Relaxed structures from a DFT study of the 180° domain wall on (11-20) in wurtzite Al0.667Mg0.167Ti0.167N

They can include metastable forms and reference structures, such as a clean host or a free molecule. Learned potentials proposed many of the starting structures, and made any amorphous part.

The alloy with the wall at one place (Al80Mg20N120Ti20), relaxed in r2SCAN+rVV10:
240
Lattice="10.0166 0 0.0003 0 11.0291 -0.0033 0.0004 2.7493 23.9713" pbc="T T T"
N 7.794 8.579 0.72
N 2.656 3.023 0.84
Al 2.232 4.8 0.795
N 0.319 4.866 0.818
N 5.369 5.012 0.823
N 2.764 8.614 0.754
Mg 9.918 8.571 0.833
Al 2.199 10.443 0.778
Ti 7.372 10.399 0.793
N 0.299 10.53 0.834
N 7.843 3.021 0.878
Mg 4.796 3.085 0.872
Al 9.805 3.054 0.851
Al 7.251 4.83 0.878
Al 4.737 8.55 0.866
N 5.422 10.275 0.906
N 2.833 5.837 2.242
N 7.914 5.764 2.286
Ti 4.796 0.293 2.399
Al 9.774 0.356 2.39
N 0.316 2.128 2.443
Al 2.221 2.146 2.403
Al 9.722 5.698 2.414
Al 4.755 5.763 2.38
Ti 2.384 7.608 2.386
Mg 7.199 7.583 2.411
N 5.099 7.652 2.441
N 2.832 11.29 2.356
N 5.417 2.018 2.549
Al 7.307 2.138 2.46
N 0.427 7.553 2.53
N 7.865 11.303 2.458
N 5.194 4.792 3.857
N 2.854 2.869 3.991
N 7.887 2.882 4.041
Al 4.726 3.026 4.036
Al 9.743 3.028 4.025
N 0.209 4.846 4.021
Mg 2.293 4.81 3.977
Mg 7.267 4.843 3.977
N 2.828 8.63 4.043
Al 4.765 8.593 3.998
Ti 9.812 8.579 4.009
N 0.345 10.448 4.001
N 5.364 10.387 4.026
Al 2.272 10.484 4.003
N 7.92 8.635 4.109
Al 7.28 10.438 4.05
N 2.873 11.354 5.5
N 0.357 2.112 5.614
Al 2.278 2.116 5.582
N 5.343 2.11 5.629
Al 7.24 2.136 5.59
Mg 4.808 5.724 5.572
Al 9.72 5.692 5.594
N 0.328 7.614 5.643
Al 7.269 7.615 5.582
N 5.369 7.762 5.569
N 7.842 11.331 5.605
Al 4.737 11.37 5.57
Al 9.733 11.387 5.588
N 2.718 5.852 5.698
N 7.862 5.887 5.733
Ti 2.325 7.597 5.651
N 5.368 10.387 7.077
N 2.826 3.025 7.202
N 7.879 3.022 7.16
Al 9.761 3.028 7.153
Al 4.774 3.052 7.208
N 0.3 4.847 7.199
N 5.418 4.762 7.191
Al 7.231 4.833 7.163
Al 2.232 4.854 7.242
Ti 4.819 8.59 7.186
N 7.815 8.608 7.176
Ti 9.771 8.594 7.219
N 0.176 10.406 7.181
Mg 2.282 10.466 7.199
Al 7.263 10.483 7.166
N 2.875 8.48 7.273
N 0.319 2.114 8.75
Al 7.244 2.161 8.728
N 2.697 5.836 8.728
Al 2.283 2.095 8.794
N 5.388 2.236 8.808
Mg 4.73 5.71 8.786
N 7.841 5.783 8.818
Al 9.794 5.755 8.766
Al 2.257 7.577 8.838
Ti 7.312 7.615 8.784
N 0.273 7.652 8.823
N 5.422 7.741 8.84
N 7.822 11.33 8.76
Al 9.756 11.324 8.805
Mg 4.739 11.359 8.802
N 2.723 11.347 8.905
N 7.928 3.108 10.242
Al 4.708 3.048 10.338
N 7.883 8.588 10.341
Al 7.264 10.429 10.343
N 2.823 2.922 10.394
Ti 9.812 3.062 10.363
Al 7.211 4.84 10.394
N 0.203 4.913 10.383
Mg 2.285 4.872 10.421
N 2.807 8.538 10.398
Al 4.704 8.541 10.413
Al 9.794 8.576 10.432
N 0.324 10.37 10.376
Al 2.235 10.39 10.365
N 5.352 4.797 10.537
N 5.378 10.28 10.479
N 7.868 11.254 11.827
Al 2.309 2.066 11.941
N 5.215 2.091 11.948
Mg 7.366 2.108 11.91
N 5.295 7.582 11.925
Al 9.712 11.296 11.905
N 0.339 2.047 11.978
N 7.793 5.749 11.98
Al 4.707 5.774 11.963
Al 9.749 5.795 11.965
N 0.282 7.616 11.964
Al 2.252 7.588 11.966
Ti 7.25 7.587 11.955
N 2.85 11.257 11.989
Ti 4.816 11.272 11.979
N 2.834 5.865 12.094
N 9.823 4.771 13.508
N 7.284 8.455 13.544
N 2.381 3.033 13.609
Ti 5.384 3.046 13.617
Al 0.45 3.069 13.594
N 4.859 4.853 13.626
Al 5.385 8.486 13.639
Al 0.458 8.573 13.612
N 2.372 8.55 13.59
Al 2.896 10.319 13.637
Mg 7.818 10.367 13.593
N 9.988 10.396 13.567
N 7.279 3.058 13.731
Al 7.939 4.817 13.672
Al 2.895 4.881 13.668
N 4.867 10.323 13.695
N 4.831 7.527 15.098
Al 2.938 7.569 15.145
Ti 0.41 11.341 15.123
N 2.347 11.336 15.144
Al 2.907 2.147 15.195
N 4.814 2.09 15.22
N 9.834 2.157 15.174
N 7.33 5.63 15.213
Mg 0.392 5.742 15.214
N 2.434 5.767 15.219
Al 5.454 5.759 15.187
Mg 7.903 7.558 15.228
N 9.94 7.755 15.178
Al 5.407 11.312 15.239
Al 7.897 2.155 15.251
N 7.302 11.395 15.275
N 2.315 8.632 16.642
N 4.834 4.796 16.722
N 2.321 3.008 16.753
Al 5.433 3.007 16.804
N 7.332 2.995 16.84
Al 0.415 3.053 16.838
Al 2.901 4.835 16.769
Al 7.927 4.827 16.799
Ti 0.399 8.531 16.77
Mg 5.397 8.549 16.766
Al 2.935 10.425 16.78
Ti 7.885 10.415 16.817
N 4.814 10.504 16.786
N 9.862 10.469 16.786
N 9.79 4.779 16.913
N 7.495 8.629 16.931
N 2.305 11.376 18.247
Al 2.916 2.118 18.347
N 4.825 2.106 18.339
N 7.286 5.825 18.28
Al 5.404 11.355 18.328
Al 7.938 2.13 18.417
N 2.34 5.606 18.352
Al 0.459 5.671 18.415
Ti 5.375 5.732 18.365
N 9.884 7.54 18.412
Mg 2.824 7.57 18.395
Al 7.953 7.576 18.415
N 7.344 11.321 18.424
Al 0.466 11.367 18.381
N 9.843 13.131 18.392
N 4.895 7.565 18.477
Al 5.427 2.979 19.914
Al 0.448 3.056 19.949
N 4.803 4.74 19.865
Al 7.939 10.343 19.934
Mg 2.859 10.367 19.926
N 4.967 10.419 19.913
N 9.861 10.356 19.895
N 7.295 2.886 19.975
N 2.341 2.963 19.958
Al 2.877 4.824 19.971
Mg 7.927 4.849 20.015
N 9.986 4.833 20.007
Al 0.465 8.467 20.007
Ti 5.416 8.52 19.995
N 7.405 8.521 20.006
N 2.282 8.484 20.078
N 4.775 13.031 21.422
Ti 0.405 11.302 21.537
Ti 5.407 11.299 21.54
N 7.397 11.305 21.515
Al 7.946 13.181 21.533
Al 0.441 5.757 21.57
N 2.36 5.772 21.565
Mg 5.41 5.767 21.603
Al 7.98 7.545 21.596
Al 2.889 7.599 21.566
N 9.865 7.591 21.567
N 4.795 7.782 21.589
Al 2.879 13.17 21.563
N 9.856 13.155 21.552
N 7.417 5.841 21.671
N 2.282 11.355 21.675
N 9.849 10.254 23.023
N 2.324 3.046 23.1
Mg 5.354 3.05 23.094
N 7.501 3.032 23.117
Al 0.398 3.129 23.142
Al 7.924 4.908 23.148
N 9.869 4.892 23.148
Al 0.436 8.455 23.115
N 2.345 8.54 23.139
N 7.368 8.519 23.115
Al 2.891 10.316 23.126
Ti 7.925 10.308 23.13
N 4.763 4.841 23.166
Al 2.959 4.867 23.159
Al 5.415 8.546 23.17
N 4.853 10.382 23.167

The alloy with the wall at one place (Al80Mg20N120Ti20), relaxed in r2SCAN+rVV10:
240
Lattice="10.0166 0 0.0051 0 11.0291 0.0029 0.012 2.7627 23.9648" pbc="T T T"
N 0.327 4.749 0.708
N 2.861 3.041 0.83
Ti 4.809 3.06 0.8
Al 9.665 3.066 0.819
Al 2.206 4.875 0.847
N 5.288 4.873 0.842
N 7.9 8.478 0.771
Al 9.788 8.536 0.826
N 2.771 8.56 0.792
Al 2.306 10.349 0.828
N 0.309 10.356 0.796
Mg 7.301 10.355 0.831
N 7.761 3.044 0.915
Al 7.265 4.831 0.908
Al 4.707 8.525 0.86
N 5.178 10.354 0.884
N 5.186 7.563 2.319
N 2.77 0.319 2.375
Al 4.697 0.286 2.401
Ti 9.824 0.336 2.381
Al 2.258 2.147 2.407
N 5.323 2.09 2.428
N 0.333 2.18 2.404
N 7.755 5.643 2.425
Mg 9.755 5.716 2.416
N 2.771 5.762 2.43
Al 4.701 5.807 2.403
Mg 7.209 7.542 2.433
Al 2.267 7.628 2.374
N 0.339 7.703 2.373
N 7.923 0.401 2.475
Al 7.248 2.196 2.463
N 5.313 4.8 3.931
N 2.582 8.638 3.908
N 2.827 3.011 3.973
Al 4.719 3.02 4.004
Al 2.221 4.828 4.011
Al 7.264 4.862 3.982
Ti 9.932 8.533 4.028
Mg 4.661 8.557 3.964
Al 2.265 10.437 3.978
Ti 7.296 10.423 4.014
N 0.299 10.505 4.029
N 5.393 10.521 3.974
N 7.833 3.014 4.053
Al 9.744 3.065 4.066
N 0.368 4.787 4.134
N 7.934 8.638 4.114
N 7.843 5.824 5.479
N 2.865 11.382 5.459
Al 4.727 11.381 5.524
N 0.336 2.105 5.6
Al 2.244 2.12 5.569
N 5.325 2.128 5.559
Al 7.227 2.154 5.614
N 2.87 5.615 5.596
Ti 4.779 5.716 5.58
Al 9.719 5.724 5.606
N 0.203 7.579 5.642
Mg 2.281 7.573 5.602
N 5.402 7.585 5.645
Al 7.323 7.589 5.615
N 7.829 11.338 5.627
Al 9.743 11.373 5.625
Al 4.7 3.015 7.119
N 5.258 4.763 7.063
N 0.197 10.367 7.143
Mg 2.299 10.378 7.134
Al 7.272 10.361 7.147
N 5.346 10.458 7.106
N 7.901 2.895 7.164
N 2.795 2.985 7.19
Al 9.757 3.047 7.161
Al 2.227 4.84 7.215
N 0.291 4.851 7.202
Mg 7.309 4.867 7.208
Ti 4.797 8.528 7.206
Al 9.714 8.509 7.211
N 7.806 8.558 7.203
N 2.956 8.469 7.3
N 5.377 2.043 8.622
Al 7.263 2.16 8.71
N 0.332 7.638 8.749
N 7.804 11.299 8.747
Ti 9.787 11.31 8.738
N 0.335 2.135 8.773
Al 2.262 2.166 8.817
N 2.686 5.77 8.779
Mg 4.743 5.787 8.788
Al 9.778 5.803 8.798
Al 2.236 7.574 8.787
Al 7.285 7.606 8.795
N 5.415 7.79 8.824
Ti 4.769 11.328 8.776
N 7.917 5.889 8.863
N 2.872 11.386 8.877
N 7.861 3.076 10.241
N 0.306 10.319 10.233
Mg 4.795 3.105 10.312
Al 9.824 3.147 10.328
N 5.445 4.889 10.345
Al 7.249 4.955 10.348
N 7.895 8.542 10.342
Al 9.835 8.495 10.337
N 2.78 8.56 10.31
Al 2.251 10.339 10.331
N 2.684 3.048 10.384
N 0.319 4.907 10.362
Al 2.253 4.874 10.364
Al 4.71 8.549 10.37
Ti 7.321 10.326 10.377
N 5.364 10.37 10.403
N 2.461 11.315 11.93
N 7.391 11.405 11.939
Al 2.924 2.123 11.976
Ti 7.9 2.218 11.957
N 9.794 2.281 12.028
Al 0.379 5.817 12.03
N 2.336 5.809 12.037
N 7.572 5.765 12.021
Mg 5.41 5.856 12.048
Al 2.922 7.599 11.987
Al 7.985 7.56 12.043
N 9.921 7.646 12.004
N 4.78 7.767 11.999
Mg 0.338 11.363 12.004
N 4.858 2.036 12.084
Al 5.411 11.316 12.079
N 7.33 8.518 13.42
N 2.312 8.63 13.442
N 2.341 3.006 13.544
Al 5.492 8.477 13.55
Ti 2.888 10.383 13.527
Al 0.443 3.125 13.581
Ti 5.387 3.064 13.603
N 7.354 3.07 13.629
Al 2.881 4.88 13.604
Al 7.986 4.942 13.617
N 9.89 4.895 13.628
Al 0.425 8.505 13.602
N 4.879 10.404 13.632
N 4.768 4.793 13.712
Mg 7.91 10.363 13.655
N 9.988 10.355 13.718
N 4.971 7.55 15.041
N 4.841 2.124 15.22
Al 2.925 2.232 15.18
Al 7.915 2.169 15.245
N 9.832 2.204 15.168
N 7.33 5.632 15.192
N 2.317 5.654 15.189
Al 0.464 5.799 15.203
Al 5.454 5.787 15.217
Mg 2.95 7.578 15.159
Mg 7.87 7.618 15.166
N 10.013 7.615 15.184
Al 5.454 11.347 15.201
Ti 0.37 11.359 15.176
N 2.329 11.395 15.18
N 7.341 11.416 15.325
Al 0.459 3.14 16.747
N 2.308 3.097 16.677
Mg 5.461 8.474 16.747
N 4.76 10.493 16.748
Al 5.468 3.093 16.776
N 7.382 3.071 16.797
Al 2.939 4.883 16.76
N 4.849 4.855 16.804
Al 7.933 4.907 16.769
N 9.841 4.903 16.799
Al 0.381 8.465 16.777
Ti 2.852 10.37 16.81
Al 7.922 10.385 16.772
N 9.907 10.392 16.812
N 2.297 8.61 16.877
N 7.504 8.649 16.905
Al 0.443 5.795 18.348
N 7.356 5.811 18.346
N 4.973 13.109 18.269
Mg 2.92 2.205 18.378
Al 7.947 2.22 18.364
N 9.904 2.177 18.355
N 2.319 5.769 18.372
Al 5.4 5.815 18.377
N 4.771 7.527 18.35
Al 2.954 7.596 18.406
Al 7.959 7.625 18.352
N 9.881 7.607 18.401
N 2.273 11.245 18.445
Ti 0.389 11.347 18.404
Ti 5.421 11.351 18.355
N 7.456 11.374 18.363
N 7.518 3.066 19.938
Al 7.927 4.906 19.909
N 9.868 4.882 19.948
Al 0.473 8.506 19.943
N 2.327 8.603 19.899
Al 0.45 3.073 19.996
Mg 5.444 3.082 19.987
Al 2.935 4.883 19.961
N 4.802 4.992 19.978
Mg 5.373 8.5 19.962
N 7.504 8.573 19.988
Al 2.919 10.352 20.025
Ti 7.909 10.37 19.965
N 9.871 10.393 20.027
N 4.824 10.531 19.979
N 2.315 3.094 20.092
N 7.38 5.858 21.412
Al 5.481 5.871 21.47
N 7.334 11.351 21.526
Al 7.964 13.193 21.493
N 2.255 5.689 21.582
Ti 0.373 5.778 21.598
Mg 2.959 7.642 21.6
Al 7.922 7.611 21.566
N 9.871 7.674 21.564
Al 0.469 11.331 21.604
N 2.34 11.307 21.578
Al 5.391 11.31 21.591
N 4.769 13.048 21.637
Al 2.9 13.146 21.564
N 9.877 13.129 21.578
N 4.965 7.601 21.706
N 7.216 2.948 22.977
Al 0.467 3.043 23.106
Ti 5.366 2.985 23.135
Al 2.885 4.843 23.112
N 4.863 4.888 23.074
Mg 7.797 4.852 23.093
Al 0.483 8.552 23.134
Al 5.428 8.567 23.14
Al 2.945 10.371 23.137
N 4.908 10.38 23.141
N 9.883 10.366 23.108
N 2.392 3.034 23.164
N 9.929 4.808 23.195
N 7.402 8.502 23.182
Ti 7.921 10.351 23.156
N 2.351 8.656 23.251

The alloy with the wall at one place (Al80Mg20N120Ti20), relaxed in r2SCAN+rVV10:
240
Lattice="10.0166 0 0 0 11.0291 0 0.0243 2.7689 23.9641" pbc="T T T"
N 0.33 4.748 0.707
N 2.863 3.041 0.83
Ti 4.812 3.06 0.799
Al 9.668 3.065 0.813
Al 2.208 4.874 0.846
N 5.29 4.872 0.841
N 7.903 8.478 0.77
Al 9.791 8.536 0.82
N 2.773 8.559 0.792
Al 2.308 10.348 0.828
N 0.312 10.355 0.795
Mg 7.304 10.354 0.829
N 7.764 3.043 0.914
Al 7.268 4.83 0.906
Al 4.709 8.524 0.859
N 5.18 10.354 0.882
N 5.189 7.563 2.318
N 2.773 0.319 2.375
Al 4.7 0.286 2.398
Ti 9.828 0.336 2.374
Al 2.261 2.146 2.406
N 5.327 2.09 2.427
N 0.336 2.18 2.404
N 7.757 5.643 2.423
Mg 9.758 5.716 2.408
N 2.774 5.762 2.429
Al 4.703 5.807 2.401
Mg 7.212 7.542 2.431
Al 2.269 7.627 2.375
N 0.342 7.703 2.373
N 7.927 0.401 2.473
Al 7.252 2.196 2.463
N 5.316 4.8 3.929
N 2.584 8.637 3.91
N 2.831 3.011 3.972
Al 4.723 3.019 4.003
Al 2.225 4.828 4.011
Al 7.266 4.862 3.978
Ti 9.936 8.533 4.023
Mg 4.663 8.556 3.963
Al 2.27 10.436 3.979
Ti 7.299 10.424 4.011
N 0.305 10.505 4.027
N 5.397 10.521 3.97
N 7.838 3.014 4.053
Al 9.749 3.065 4.062
N 0.372 4.788 4.13
N 7.936 8.638 4.113
N 7.845 5.826 5.473
N 2.87 11.381 5.461
Al 4.733 11.38 5.519
N 0.342 2.106 5.602
Al 2.249 2.12 5.567
N 5.33 2.128 5.558
Al 7.233 2.153 5.614
N 2.875 5.612 5.599
Ti 4.782 5.713 5.578
Al 9.72 5.727 5.593
N 0.204 7.581 5.643
Mg 2.283 7.573 5.606
N 5.398 7.581 5.644
Al 7.32 7.59 5.609
N 7.837 11.338 5.623
Al 9.75 11.374 5.614
Al 4.707 3.019 7.122
N 5.275 4.76 7.062
N 0.205 10.366 7.141
Mg 2.3 10.38 7.141
N 5.359 10.446 7.09
Al 7.277 10.36 7.143
N 7.912 2.894 7.165
N 2.805 2.988 7.189
Al 9.761 3.048 7.165
N 0.288 4.848 7.19
Al 2.219 4.84 7.221
Mg 7.32 4.856 7.197
Ti 4.79 8.526 7.21
Al 9.712 8.512 7.211
N 7.81 8.559 7.199
N 2.946 8.476 7.308
N 5.38 2.055 8.61
Al 7.282 2.145 8.7
N 0.303 7.647 8.744
Ti 4.793 11.34 8.743
N 7.814 11.309 8.721
Ti 9.799 11.329 8.71
N 0.336 2.133 8.768
Al 2.288 2.146 8.789
N 2.623 5.765 8.777
Mg 4.774 5.789 8.754
Al 9.814 5.818 8.767
N 7.896 5.877 8.841
Al 2.235 7.559 8.767
Al 7.288 7.583 8.754
N 5.393 7.747 8.788
N 2.876 11.386 8.867
N 7.493 3.063 10.327
N 9.756 10.298 10.322
N 2.342 3.046 10.439
Al 0.436 3.143 10.437
Mg 5.35 3.091 10.404
Al 2.945 4.892 10.44
Al 7.964 4.926 10.436
N 9.907 4.9 10.427
Al 0.416 8.509 10.418
N 7.382 8.502 10.426
N 2.33 8.574 10.395
Al 2.976 10.315 10.438
Ti 7.813 10.319 10.431
N 4.974 10.38 10.443
N 4.753 4.888 10.468
Al 5.435 8.526 10.477
Ti 7.925 2.199 11.94
Al 2.942 7.618 11.945
N 2.488 11.314 11.937
N 7.32 11.398 11.924
Al 2.943 2.143 11.972
N 9.826 2.263 11.997
Al 0.422 5.808 12.004
N 2.322 5.817 12.026
Mg 5.427 5.833 12.022
N 7.497 5.761 12.021
Al 7.972 7.566 12.031
N 9.881 7.641 11.983
N 4.778 7.782 11.979
Mg 0.423 11.338 11.971
N 4.833 2.036 12.085
Al 5.401 11.301 12.053
N 7.33 8.512 13.432
N 2.317 8.625 13.438
N 2.342 3.011 13.547
Al 0.439 3.12 13.579
Ti 5.384 3.059 13.607
N 7.359 3.058 13.616
Al 2.884 4.887 13.605
Al 7.976 4.936 13.617
N 9.882 4.898 13.606
Al 0.42 8.499 13.599
Al 5.486 8.479 13.564
Ti 2.891 10.378 13.556
N 4.872 10.401 13.641
Mg 7.902 10.368 13.647
N 4.773 4.789 13.725
N 9.997 10.357 13.697
N 4.964 7.545 15.044
N 4.84 2.121 15.223
Al 2.923 2.235 15.181
Al 7.914 2.168 15.24
N 9.831 2.204 15.161
N 7.33 5.63 15.193
N 2.312 5.652 15.189
Al 0.459 5.794 15.195
Al 5.453 5.784 15.22
Mg 2.942 7.574 15.155
Mg 7.874 7.615 15.171
N 10.014 7.612 15.177
Al 5.455 11.345 15.203
Ti 0.363 11.356 15.17
N 2.322 11.398 15.19
N 7.343 11.414 15.323
Al 0.459 3.138 16.745
N 2.307 3.096 16.68
Mg 5.458 8.472 16.748
Al 5.467 3.092 16.778
N 7.381 3.069 16.794
Al 2.937 4.882 16.761
N 4.848 4.853 16.808
Al 7.933 4.905 16.769
N 9.84 4.902 16.791
Al 0.382 8.463 16.776
Ti 2.851 10.369 16.815
Al 7.921 10.382 16.771
N 9.904 10.389 16.804
N 4.759 10.492 16.751
N 2.297 8.609 16.878
N 7.501 8.646 16.907
N 9.903 2.175 18.349
Al 0.443 5.793 18.346
N 7.356 5.809 18.346
N 4.973 13.108 18.268
Mg 2.92 2.203 18.379
Al 7.946 2.218 18.362
N 2.319 5.768 18.372
Al 5.399 5.813 18.379
N 4.771 7.526 18.352
Al 2.954 7.595 18.406
Al 7.958 7.623 18.352
N 9.88 7.606 18.395
N 2.27 11.244 18.448
Ti 0.386 11.345 18.402
Ti 5.422 11.35 18.356
N 7.457 11.372 18.362
N 7.519 3.065 19.937
Al 7.928 4.904 19.908
N 9.868 4.881 19.941
Al 0.473 8.505 19.942
N 2.327 8.602 19.899
Al 0.45 3.071 19.995
Mg 5.445 3.082 19.987
Al 2.936 4.882 19.961
N 4.802 4.991 19.98
Mg 5.374 8.499 19.962
N 7.505 8.571 19.988
Al 2.919 10.351 20.026
Ti 7.91 10.368 19.965
N 9.871 10.392 20.021
N 4.824 10.529 19.979
N 2.315 3.094 20.092
N 7.381 5.856 21.412
Al 5.482 5.87 21.47
N 7.335 11.35 21.525
Al 7.965 13.191 21.492
N 2.256 5.688 21.582
Ti 0.375 5.776 21.597
Mg 2.961 7.641 21.599
Al 7.923 7.61 21.566
N 9.872 7.672 21.558
Al 0.47 11.33 21.602
N 2.341 11.306 21.579
Al 5.392 11.309 21.591
N 4.77 13.047 21.636
Al 2.902 13.145 21.564
N 9.878 13.128 21.572
N 4.966 7.6 21.706
N 7.218 2.948 22.976
Al 0.469 3.042 23.105
Ti 5.368 2.985 23.133
Al 2.887 4.842 23.112
N 4.865 4.887 23.074
Mg 7.799 4.851 23.092
Al 0.485 8.551 23.133
Al 5.43 8.566 23.14
Al 2.946 10.37 23.137
N 4.91 10.379 23.141
N 9.885 10.365 23.102
N 2.394 3.034 23.164
N 9.931 4.807 23.189
N 7.403 8.502 23.181
Ti 7.923 10.35 23.155
N 2.353 8.655 23.251

The alloy with the wall at one place (Al80Mg20N120Ti20), relaxed in r2SCAN+rVV10:
240
Lattice="10.0166 0 0 0 11.0291 0 0.0243 2.7689 23.9641" pbc="T T T"
N 0.334 4.749 0.712
N 2.868 3.042 0.833
Ti 4.816 3.061 0.805
Al 9.672 3.066 0.818
N 5.295 4.873 0.847
N 7.907 8.478 0.775
Al 9.795 8.537 0.826
N 2.778 8.561 0.797
Al 2.312 10.349 0.833
N 0.316 10.355 0.8
Mg 7.308 10.355 0.836
N 7.768 3.044 0.92
Al 7.272 4.831 0.914
Al 2.213 4.875 0.852
Al 4.714 8.525 0.865
N 5.185 10.355 0.887
N 5.194 7.563 2.323
N 2.777 0.319 2.378
Al 4.704 0.286 2.404
Ti 9.831 0.336 2.381
Al 2.264 2.147 2.41
N 5.33 2.09 2.431
N 0.34 2.18 2.407
N 7.761 5.644 2.43
Mg 9.762 5.716 2.415
N 2.779 5.763 2.434
Al 4.708 5.807 2.409
Mg 7.216 7.542 2.438
Al 2.274 7.628 2.379
N 0.347 7.703 2.377
N 7.931 0.401 2.48
Al 7.256 2.196 2.469
N 5.32 4.801 3.936
N 2.59 8.638 3.913
N 2.834 3.012 3.974
Al 4.726 3.02 4.009
Al 2.228 4.828 4.016
Al 7.271 4.862 3.987
Ti 9.94 8.533 4.027
Mg 4.669 8.556 3.969
Al 2.272 10.437 3.98
Ti 7.304 10.423 4.019
N 0.306 10.505 4.032
N 5.402 10.52 3.975
N 7.84 3.014 4.059
Al 9.751 3.065 4.065
N 0.376 4.787 4.136
N 7.942 8.637 4.119
N 7.851 5.822 5.483
N 2.873 11.382 5.459
Al 4.735 11.38 5.524
N 0.343 2.104 5.6
Al 2.25 2.12 5.567
N 5.333 2.127 5.562
Al 7.234 2.153 5.621
N 2.878 5.616 5.601
Ti 4.786 5.715 5.586
Al 9.726 5.722 5.603
N 0.212 7.578 5.645
Mg 2.289 7.574 5.609
N 5.409 7.583 5.649
Al 7.33 7.588 5.619
N 7.836 11.338 5.632
Al 9.749 11.374 5.624
Al 4.709 3.014 7.124
N 5.264 4.763 7.07
N 0.201 10.367 7.145
Mg 2.302 10.379 7.131
N 5.36 10.453 7.098
N 7.907 2.892 7.173
N 2.803 2.987 7.183
Al 9.763 3.04 7.162
N 0.297 4.846 7.202
Al 2.234 4.84 7.22
Mg 7.315 4.864 7.211
Ti 4.805 8.527 7.212
Al 9.727 8.506 7.21
N 7.818 8.554 7.205
Al 7.284 10.358 7.155
N 2.961 8.472 7.311
N 5.382 2.052 8.63
Al 7.273 2.156 8.72
Ti 9.799 11.296 8.746
N 0.337 2.12 8.769
Al 2.267 2.164 8.796
N 2.688 5.763 8.789
Mg 4.76 5.765 8.803
Al 9.784 5.798 8.786
N 0.341 7.638 8.755
Al 2.252 7.569 8.79
Al 7.295 7.606 8.789
N 5.42 7.788 8.825
Ti 4.782 11.331 8.76
N 7.803 11.284 8.763
N 7.917 5.883 8.869
N 2.887 11.386 8.861
N 0.391 10.294 10.224
N 7.886 3.051 10.283
Al 9.811 8.482 10.348
Al 2.291 10.337 10.33
N 2.701 3.052 10.362
Mg 4.754 3.083 10.358
Al 9.811 3.112 10.363
N 0.302 4.902 10.369
Al 2.221 4.886 10.391
N 5.478 4.864 10.377
Al 7.259 4.951 10.368
N 2.834 8.535 10.356
Al 4.728 8.513 10.407
N 7.909 8.535 10.358
Ti 7.29 10.329 10.406
N 5.327 10.399 10.425
N 7.856 11.345 11.849
Ti 7.408 2.132 11.906
Al 2.188 2.169 11.892
Mg 4.816 5.838 11.937
Al 9.788 5.812 11.944
N 0.321 7.624 11.919
Al 2.249 7.558 11.891
Al 7.261 7.587 11.947
N 5.368 7.767 11.907
N 2.787 11.348 11.882
Mg 9.948 11.328 11.923
N 5.46 2.001 11.997
N 0.262 2.268 11.957
N 2.692 5.773 11.98
N 7.868 5.798 11.968
Al 4.761 11.317 11.989
N 7.418 8.536 13.49
N 2.342 8.614 13.453
N 2.401 3.013 13.574
Al 0.446 3.145 13.597
Ti 5.37 3.066 13.64
N 7.353 3.068 13.643
Al 2.891 4.873 13.614
Al 7.953 4.924 13.645
N 9.87 4.894 13.63
Al 0.385 8.494 13.612
Al 5.525 8.536 13.598
Ti 2.795 10.366 13.579
N 4.809 4.794 13.736
N 0.083 10.364 13.699
N 4.803 10.404 13.651
Mg 7.937 10.377 13.659
N 4.969 7.565 15.04
N 4.846 2.115 15.238
Al 2.935 2.235 15.202
Al 7.92 2.171 15.246
N 9.836 2.214 15.167
N 7.329 5.643 15.206
N 2.321 5.651 15.189
Al 0.47 5.794 15.194
Al 5.461 5.804 15.22
Mg 2.956 7.571 15.151
Mg 7.908 7.612 15.189
N 10.029 7.61 15.191
Al 5.453 11.34 15.19
Ti 0.381 11.374 15.19
N 2.324 11.41 15.231
N 7.347 11.416 15.316
N 2.313 3.103 16.693
Al 0.465 3.146 16.756
Al 5.474 3.098 16.791
N 7.387 3.072 16.801
Al 2.944 4.887 16.766
N 4.855 4.861 16.809
Al 7.938 4.909 16.777
N 9.846 4.908 16.796
Al 0.394 8.468 16.786
Mg 5.468 8.475 16.755
Ti 2.867 10.369 16.832
Al 7.923 10.384 16.773
N 9.905 10.394 16.808
N 4.776 10.497 16.755
N 2.307 8.61 16.88
N 7.509 8.648 16.918
N 4.978 13.114 18.276
Mg 2.926 2.206 18.389
Al 7.953 2.222 18.369
N 9.909 2.178 18.355
Al 0.449 5.797 18.352
N 2.325 5.772 18.376
Al 5.406 5.817 18.384
N 7.363 5.812 18.353
N 4.778 7.529 18.356
Al 2.96 7.597 18.412
Al 7.966 7.627 18.362
N 9.888 7.61 18.402
Ti 0.392 11.347 18.409
Ti 5.431 11.356 18.362
N 7.463 11.376 18.364
N 2.276 11.246 18.459
N 7.525 3.067 19.944
Al 7.934 4.907 19.915
N 9.874 4.883 19.946
Al 0.48 8.507 19.95
N 2.334 8.604 19.904
Al 0.456 3.074 20.003
Mg 5.451 3.085 19.996
Al 2.941 4.885 19.967
N 4.808 4.994 19.984
Mg 5.38 8.501 19.968
N 7.51 8.574 19.996
Al 2.926 10.352 20.035
Ti 7.915 10.37 19.969
N 9.876 10.395 20.026
N 4.831 10.532 19.983
N 2.32 3.097 20.099
N 7.387 5.858 21.418
Al 5.487 5.872 21.476
N 7.34 11.351 21.529
Al 7.971 13.193 21.498
N 2.261 5.69 21.587
Ti 0.38 5.779 21.603
Mg 2.966 7.643 21.606
Al 7.928 7.612 21.574
N 9.878 7.675 21.564
Al 0.475 11.332 21.609
N 2.347 11.308 21.585
Al 5.398 11.311 21.597
N 4.775 13.048 21.642
Al 2.907 13.147 21.571
N 9.884 13.129 21.578
N 4.971 7.602 21.711
N 7.223 2.948 22.982
Al 0.473 3.043 23.111
Ti 5.373 2.986 23.14
Al 2.892 4.843 23.117
N 4.87 4.888 23.079
Mg 7.804 4.853 23.099
Al 0.49 8.553 23.139
Al 5.435 8.567 23.146
Al 2.951 10.372 23.144
N 4.915 10.38 23.146
N 9.89 10.367 23.107
N 2.398 3.035 23.169
N 9.935 4.809 23.194
N 7.408 8.503 23.188
Ti 7.928 10.351 23.16
N 2.358 8.657 23.256
